Relaxed structures from a DFT study of gaseous CHCl=CHCl; name: (Z)-1,2-dichloroethylene

They can include metastable forms and fragments. An ion may have rearranged or come apart. Learned potentials proposed many of the starting structures.

The neutral form of the molecule with SMILES Cl/C=C/Cl (2 C, 2 Cl and 2 H atoms, singlet), relaxed in ωB97X-D3(BJ):
6
pbc="F F F"
Cl 1.901 0.086 0.776
C 0.543 -0.378 -0.159
C -0.653 0.18 -0.069
Cl -1.047 1.458 0.999
H 0.726 -1.186 -0.855
H -1.47 -0.161 -0.691

The cation of the molecule with SMILES Cl/C=C/Cl (2 C, 2 Cl and 2 H atoms, charge +1, doublet), relaxed in ωB97X-D3(BJ):
6
pbc="F F F"
Cl 2.059 -0.299 0.073
C 0.569 0.383 0.128
C -0.569 -0.383 -0.127
Cl -2.059 0.299 -0.075
H 0.5 1.441 0.367
H -0.5 -1.441 -0.367

The anion of the molecule with SMILES Cl/C=C/Cl (2 C, 2 Cl and 2 H atoms, charge -1, doublet), relaxed in ωB97X-D3(BJ):
6
pbc="F F F"
Cl 2.445 0.536 -1.219
C 0.393 0.383 0.243
C -0.596 -0.384 -0.082
Cl -2.122 -0.558 0.93
H 0.566 1.038 1.082
H -0.685 -1.014 -0.955
